Relaxed structures: R-3m SrZrN2(10-14) on P63mc CdSe(10-10)

4 cells of SrZrN2(10-14) on 3 of CdSe(10-10), with [20-2-1] along [0001]; the film is strained by −0.4% and −3.7% in the plane and +1.0% along its normal. The learned potential PET-MAD placed the film on the substrate, for up to three pairs of terminations. DFT then relaxed up to 6 Å on each side of the interface, with the rest of the substrate held and the rest of the film rigid, and the same atoms of each slab alone.

The interface (36 Cd, 80 N, 36 Se, 40 Sr and 40 Zr atoms), relaxed in r2SCAN+rVV10:
232
Lattice="0 7.0487 0 -12.9854 0 0 0 0 60.48" pbc="T T F"
Se -10.822 4.154 7.652
Se -6.494 4.154 7.652
Se -2.165 4.154 7.652
Cd -10.818 6.536 8.489
Cd -6.49 6.536 8.489
Cd -2.161 6.536 8.489
Cd -8.657 3.524 9.001
Cd -4.328 3.524 9.001
Cd 0 3.524 9.001
Se -8.656 0.805 9.12
Se -4.327 0.805 9.12
Se 0.001 0.805 9.12
Se -8.658 4.354 11.555
Se -4.329 4.354 11.555
Se -0.001 4.354 11.555
Cd -8.656 7.003 11.64
Cd -4.328 7.003 11.64
Cd 0.001 7.003 11.64
Se -10.821 0.87 12.832
Se -6.493 0.87 12.832
Se -2.164 0.87 12.832
Cd -10.821 3.523 12.832
Cd -6.493 3.523 12.832
Cd -2.164 3.523 12.832
Se -10.821 4.394 15.331
Se -6.493 4.394 15.331
Se -2.164 4.394 15.331
Cd -10.821 7.047 15.331
Cd -6.493 7.047 15.331
Cd -2.164 7.047 15.331
Se -8.657 0.87 16.581
Se -4.329 0.87 16.581
Se 0 0.87 16.581
Cd -8.657 3.523 16.581
Cd -4.329 3.523 16.581
Cd 0 3.523 16.581
Se -8.657 4.394 19.08
Se -4.329 4.394 19.08
Se 0 4.394 19.08
Cd -8.657 7.047 19.08
Cd -4.329 7.047 19.08
Cd 0 7.047 19.08
Se -10.821 0.87 20.329
Se -6.493 0.87 20.329
Se -2.164 0.87 20.329
Cd -10.821 3.523 20.329
Cd -6.493 3.523 20.329
Cd -2.164 3.523 20.329
Se -10.821 4.394 22.828
Se -6.493 4.394 22.828
Se -2.164 4.394 22.828
Cd -10.821 7.047 22.828
Cd -6.493 7.047 22.828
Cd -2.164 7.047 22.828
Se -8.654 0.925 23.952
Se -4.329 0.939 23.984
Se -0.003 0.925 23.953
Cd -8.656 3.568 24.084
Cd -0.001 3.568 24.083
Cd -4.329 3.618 24.286
Cd -4.337 6.895 26.36
Cd -8.609 7.011 26.352
Cd -0.063 7.011 26.352
Se -12.884 4.326 26.62
Se -8.789 4.327 26.619
Se -4.342 4.239 26.914
Se -10.828 0.557 27.628
Se -6.461 0.626 27.695
Se -2.213 0.623 27.694
Cd -10.838 3.195 28.001
Cd -6.816 3.253 27.98
Cd -1.877 3.253 27.981
Sr -12.486 5.663 29.86
Sr -9.204 5.662 29.862
Sr -5.942 5.66 30.103
Sr -2.762 5.66 30.101
N -7.54 3.517 30.185
N -1.163 3.519 30.186
N -10.844 3.571 30.221
N -4.353 3.478 30.492
N -4.352 0.501 30.746
Zr -12.484 1.962 30.682
Zr -9.209 1.961 30.68
Zr -5.93 2.003 30.67
Zr -2.777 2.004 30.671
N -10.847 0.537 30.773
N -7.658 0.493 30.766
N -1.047 0.494 30.767
N -12.478 2.02 32.74
N -9.214 2.02 32.739
N -5.986 1.973 32.772
N -2.721 1.973 32.773
Sr -10.846 4.047 32.819
Sr -7.597 4.04 32.833
Sr -1.11 4.04 32.834
Zr -10.846 0.342 32.934
Zr -7.593 0.364 32.923
Zr -4.353 0.365 32.95
Zr -1.113 0.364 32.924
Sr -4.353 4.005 32.919
N -12.461 5.964 33.117
N -9.231 5.964 33.117
N -5.977 5.964 33.088
N -2.729 5.964 33.088
N -10.846 0.358 35.223
N -7.6 0.358 35.223
N -4.353 0.358 35.223
N -1.107 0.358 35.223
Sr -12.469 2.358 35.383
Sr -9.223 2.358 35.383
Sr -5.976 2.358 35.383
Sr -2.73 2.358 35.383
Zr -12.469 5.882 35.383
Zr -9.223 5.882 35.383
Zr -5.976 5.882 35.383
Zr -2.73 5.882 35.383
N -10.846 4.359 35.544
N -7.599 4.359 35.544
N -4.353 4.359 35.544
N -1.107 4.359 35.544
N -12.469 5.808 37.685
N -9.223 5.808 37.685
N -5.976 5.808 37.685
N -2.73 5.808 37.685
Sr -10.846 0.76 37.845
Sr -7.6 0.76 37.845
Sr -4.353 0.76 37.845
Sr -1.107 0.76 37.845
Zr -10.846 4.284 37.845
Zr -7.6 4.284 37.845
Zr -4.353 4.284 37.845
Zr -1.107 4.284 37.845
N -12.469 2.761 38.006
N -9.223 2.761 38.006
N -5.976 2.761 38.006
N -2.73 2.761 38.006
N -10.846 4.21 40.146
N -7.6 4.21 40.146
N -4.353 4.21 40.146
N -1.107 4.21 40.146
Zr -12.469 2.685 40.307
Zr -9.223 2.685 40.307
Zr -5.976 2.685 40.307
Zr -2.73 2.685 40.307
Sr -12.469 6.21 40.306
Sr -9.223 6.21 40.306
Sr -5.976 6.21 40.306
Sr -2.73 6.21 40.306
N -10.846 1.162 40.467
N -7.599 1.162 40.467
N -4.353 1.162 40.467
N -1.107 1.162 40.467
N -12.469 2.611 42.608
N -9.223 2.611 42.608
N -5.976 2.611 42.608
N -2.73 2.611 42.608
Zr -10.846 1.087 42.768
Zr -7.6 1.087 42.768
Zr -4.353 1.087 42.768
Zr -1.107 1.087 42.768
Sr -10.846 4.612 42.768
Sr -7.6 4.612 42.768
Sr -4.353 4.612 42.768
Sr -1.107 4.612 42.768
N -12.469 6.612 42.929
N -9.223 6.612 42.929
N -5.976 6.612 42.929
N -2.73 6.612 42.929
N -10.846 1.013 45.069
N -7.6 1.013 45.069
N -4.353 1.013 45.069
N -1.107 1.013 45.069
Sr -12.469 3.013 45.23
Sr -9.223 3.013 45.23
Sr -5.976 3.013 45.23
Sr -2.73 3.013 45.23
Zr -12.469 6.537 45.23
Zr -9.223 6.537 45.23
Zr -5.976 6.537 45.23
Zr -2.73 6.537 45.23
N -10.846 5.014 45.391
N -7.599 5.014 45.391
N -4.353 5.014 45.391
N -1.107 5.014 45.391
N -12.469 6.463 47.531
N -9.223 6.463 47.531
N -5.976 6.463 47.531
N -2.73 6.463 47.531
Sr -10.846 1.415 47.691
Sr -7.6 1.415 47.691
Sr -4.353 1.415 47.691
Sr -1.107 1.415 47.691
Zr -10.846 4.939 47.691
Zr -7.6 4.939 47.691
Zr -4.353 4.939 47.691
Zr -1.107 4.939 47.691
N -12.469 3.415 47.852
N -9.223 3.415 47.852
N -5.976 3.415 47.852
N -2.73 3.415 47.852
N -10.846 4.863 49.996
N -7.6 4.863 49.996
N -4.354 4.863 49.996
N -1.107 4.863 49.996
Sr -12.467 6.819 50.127
Sr -9.221 6.819 50.127
Sr -5.975 6.819 50.127
Sr -2.728 6.819 50.127
Zr -12.47 3.399 50.162
Zr -9.224 3.399 50.162
Zr -5.977 3.399 50.162
Zr -2.731 3.399 50.162
N -10.847 1.803 50.286
N -7.601 1.803 50.286
N -4.355 1.803 50.286
N -1.108 1.803 50.286
Zr -10.847 1.685 52.385
Zr -7.601 1.685 52.385
Zr -4.354 1.685 52.385
Zr -1.108 1.685 52.385
N -12.472 3.25 52.383
N -9.226 3.25 52.383
N -5.979 3.25 52.383
N -2.733 3.25 52.383
N -12.473 0.219 52.596
N -9.227 0.219 52.596
N -5.981 0.219 52.596
N -2.734 0.219 52.596
Sr -10.844 5.212 52.841
Sr -7.598 5.212 52.841
Sr -4.351 5.212 52.841
Sr -1.105 5.212 52.841

The strained slab of R-3m SrZrN2(10-14) alone (80 N, 40 Sr and 40 Zr atoms), relaxed in r2SCAN+rVV10:
160
Lattice="0 7.0487 0 -12.9854 0 0 0 0 35.84" pbc="T T F"
Sr -12.473 5.588 6.604
Sr -9.226 5.587 6.603
Sr -5.98 5.59 6.605
Sr -2.734 5.588 6.603
N -10.849 3.525 6.849
N -7.603 3.525 6.849
N -4.356 3.525 6.849
N -1.11 3.525 6.849
N -10.849 0.496 7.069
N -7.603 0.496 7.07
N -4.356 0.496 7.07
N -1.11 0.495 7.07
Zr -12.475 2.063 7.064
Zr -9.229 2.062 7.064
Zr -5.983 2.063 7.064
Zr -2.736 2.062 7.064
N -12.475 1.948 9.159
N -9.228 1.947 9.159
N -5.982 1.948 9.16
N -2.735 1.947 9.159
Zr -10.85 0.354 9.289
Zr -7.604 0.354 9.289
Zr -4.357 0.354 9.289
Zr -1.111 0.354 9.289
Sr -10.851 3.986 9.316
Sr -7.605 3.986 9.316
Sr -4.358 3.986 9.316
Sr -1.112 3.986 9.316
N -12.474 5.941 9.461
N -9.228 5.941 9.461
N -5.981 5.941 9.46
N -2.735 5.941 9.461
N -10.85 0.337 11.608
N -7.604 0.337 11.608
N -4.358 0.337 11.608
N -1.111 0.337 11.608
Sr -12.473 2.338 11.768
Sr -9.227 2.338 11.768
Sr -5.981 2.338 11.768
Sr -2.735 2.338 11.768
Zr -12.473 5.862 11.769
Zr -9.227 5.862 11.769
Zr -5.981 5.862 11.769
Zr -2.735 5.862 11.769
N -10.85 4.338 11.929
N -7.604 4.338 11.929
N -4.357 4.338 11.929
N -1.111 4.338 11.929
N -12.473 5.787 14.07
N -9.227 5.787 14.07
N -5.981 5.787 14.07
N -2.735 5.787 14.07
Sr -10.85 0.739 14.23
Sr -7.604 0.739 14.23
Sr -4.358 0.739 14.23
Sr -1.111 0.739 14.23
Zr -10.85 4.263 14.23
Zr -7.604 4.263 14.23
Zr -4.358 4.263 14.23
Zr -1.111 4.263 14.23
N -12.473 2.74 14.391
N -9.227 2.74 14.391
N -5.981 2.74 14.391
N -2.734 2.74 14.391
N -10.85 4.189 16.531
N -7.604 4.189 16.531
N -4.358 4.189 16.531
N -1.111 4.189 16.531
Zr -12.473 2.665 16.692
Zr -9.227 2.665 16.692
Zr -5.981 2.665 16.692
Zr -2.735 2.665 16.692
Sr -12.473 6.189 16.692
Sr -9.227 6.189 16.692
Sr -5.981 6.189 16.692
Sr -2.735 6.189 16.692
N -10.85 1.141 16.852
N -7.604 1.141 16.852
N -4.357 1.141 16.852
N -1.111 1.141 16.852
N -12.473 2.59 18.993
N -9.227 2.59 18.993
N -5.981 2.59 18.993
N -2.735 2.59 18.993
Zr -10.85 1.066 19.153
Zr -7.604 1.066 19.153
Zr -4.358 1.066 19.153
Zr -1.111 1.066 19.153
Sr -10.85 4.591 19.153
Sr -7.604 4.591 19.153
Sr -4.358 4.591 19.153
Sr -1.111 4.591 19.153
N -12.473 6.592 19.314
N -9.227 6.592 19.314
N -5.981 6.592 19.314
N -2.734 6.592 19.314
N -10.85 0.992 21.455
N -7.604 0.992 21.455
N -4.358 0.992 21.455
N -1.111 0.992 21.455
Sr -12.473 2.992 21.615
Sr -9.227 2.992 21.615
Sr -5.981 2.992 21.615
Sr -2.735 2.992 21.615
Zr -12.473 6.517 21.615
Zr -9.227 6.517 21.615
Zr -5.981 6.517 21.615
Zr -2.735 6.517 21.615
N -10.85 4.993 21.776
N -7.604 4.993 21.776
N -4.357 4.993 21.776
N -1.111 4.993 21.776
N -12.473 6.442 23.916
N -9.227 6.442 23.916
N -5.981 6.442 23.916
N -2.735 6.442 23.916
Sr -10.85 1.394 24.076
Sr -7.604 1.394 24.076
Sr -4.358 1.394 24.076
Sr -1.111 1.394 24.076
Zr -10.85 4.918 24.077
Zr -7.604 4.918 24.077
Zr -4.358 4.918 24.077
Zr -1.111 4.918 24.077
N -12.473 3.395 24.237
N -9.227 3.395 24.237
N -5.981 3.395 24.237
N -2.734 3.395 24.237
N -10.851 4.842 26.381
N -7.604 4.842 26.381
N -4.358 4.842 26.381
N -1.112 4.842 26.381
Zr -12.475 3.379 26.547
Zr -9.228 3.379 26.547
Zr -5.982 3.379 26.547
Zr -2.736 3.379 26.547
Sr -12.472 6.799 26.512
Sr -9.226 6.799 26.512
Sr -5.979 6.799 26.512
Sr -2.733 6.799 26.512
N -10.852 1.782 26.671
N -7.606 1.782 26.671
N -4.359 1.782 26.671
N -1.113 1.782 26.671
Zr -10.851 1.664 28.77
Zr -7.605 1.664 28.77
Zr -4.359 1.664 28.77
Zr -1.112 1.664 28.77
N -12.476 3.229 28.768
N -9.23 3.229 28.768
N -5.984 3.229 28.768
N -2.737 3.229 28.768
N -12.478 0.198 28.981
N -9.231 0.198 28.981
N -5.985 0.198 28.981
N -2.739 0.198 28.981
Sr -10.848 5.191 29.226
Sr -7.602 5.191 29.226
Sr -4.356 5.191 29.226
Sr -1.109 5.191 29.226
